Relaxed structures: P63/mmc MnTe(0001) on R-3m RbYS2(0001)

2 cells of MnTe(0001) on 2 of RbYS2(0001), with [2-1-10] along [11-20]; the film is strained by −1.6% and −1.6% in the plane and +1.2% along its normal. The learned potential PET-MAD placed the film on the substrate, for up to three pairs of terminations. DFT then relaxed up to 6 Å on each side of the interface, with the rest of the substrate held and the rest of the film rigid, and the same atoms of each slab alone.

The interface (14 Mn, 6 Rb, 12 S, 14 Te and 6 Y atoms), relaxed in r2SCAN+rVV10:
52
Lattice="-2.0237 3.5052 0 -6.0712 -3.5052 0 0 0 64" pbc="T T F"
Rb -4.074 -0.015 7.315
S -6.068 -1.164 9.387
S -2.036 -1.173 9.363
Y -2.012 1.175 10.82
Y -4.071 -2.348 10.864
S -4.036 0.01 12.327
S -0.017 -0.007 12.326
Rb -6.071 -1.168 14.636
Rb -2.024 -1.168 14.636
S -4.047 -2.337 16.968
S -2.024 1.168 16.968
Y -4.047 0 18.444
Y 0 0 18.444
S -6.071 -1.168 19.921
S -2.024 -1.168 19.921
Rb -4.047 -2.337 22.253
Rb -2.024 1.168 22.253
S -6.061 -3.497 24.56
S -4.061 -0.006 24.555
Y -2.013 -1.16 26.031
Y -6.089 -1.176 26.072
S -4.039 -2.329 27.505
S -2.038 1.163 27.484
Rb -4.042 0.006 29.641
Te -3.725 -2.15 32.844
Mn -5.68 -0.942 34.386
Mn -4.179 2.259 34.802
Te -8.065 0.016 35.926
Te -3.996 0.028 36.427
Mn -6.117 -1.195 37.827
Mn -3.926 2.405 37.948
Te -6.029 1.191 39.548
Te -1.982 1.191 39.548
Mn -6.029 -1.146 41.211
Mn -4.005 2.359 41.211
Te -8.053 0.022 42.874
Te -4.005 0.022 42.874
Mn -6.029 -1.146 44.537
Mn -4.005 2.359 44.537
Te -6.029 1.191 46.2
Te -1.982 1.191 46.2
Mn -6.029 -1.146 47.863
Mn -4.005 2.359 47.863
Te -8.053 0.022 49.526
Te -4.005 0.022 49.526
Mn -6.119 -1.199 51.215
Mn -1.89 -1.09 51.331
Te -6.029 1.188 52.777
Te -1.962 1.201 53.301
Mn -5.819 -1.027 54.526
Mn -4.394 2.134 54.956
Te -4.287 -0.144 56.536

The strained slab of P63/mmc MnTe(0001) alone (14 Mn and 14 Te atoms), relaxed in r2SCAN+rVV10:
28
Lattice="-2.0237 3.5052 0 -6.0712 -3.5052 0 0 0 38.4" pbc="T T F"
Te -5.725 1.359 7.418
Mn -5.639 -0.928 8.932
Mn -4.181 2.252 9.381
Te -8.066 0.011 10.545
Te -3.997 0.022 11.045
Mn -6.125 -1.203 12.43
Mn -3.925 2.402 12.563
Te -6.027 1.189 14.211
Te -1.98 1.189 14.211
Mn -6.027 -1.148 15.874
Mn -4.003 2.357 15.874
Te -8.051 0.021 17.537
Te -4.003 0.021 17.537
Mn -6.027 -1.148 19.2
Mn -4.003 2.357 19.2
Te -6.027 1.189 20.863
Te -1.98 1.189 20.863
Mn -6.027 -1.148 22.526
Mn -4.003 2.357 22.526
Te -8.051 0.021 24.189
Te -4.003 0.021 24.189
Mn -6.118 -1.201 25.878
Mn -3.912 2.414 25.994
Te -6.027 1.186 27.44
Te -1.96 1.199 27.964
Mn -5.818 -1.029 29.189
Mn -4.392 2.132 29.618
Te -4.285 -0.146 31.199
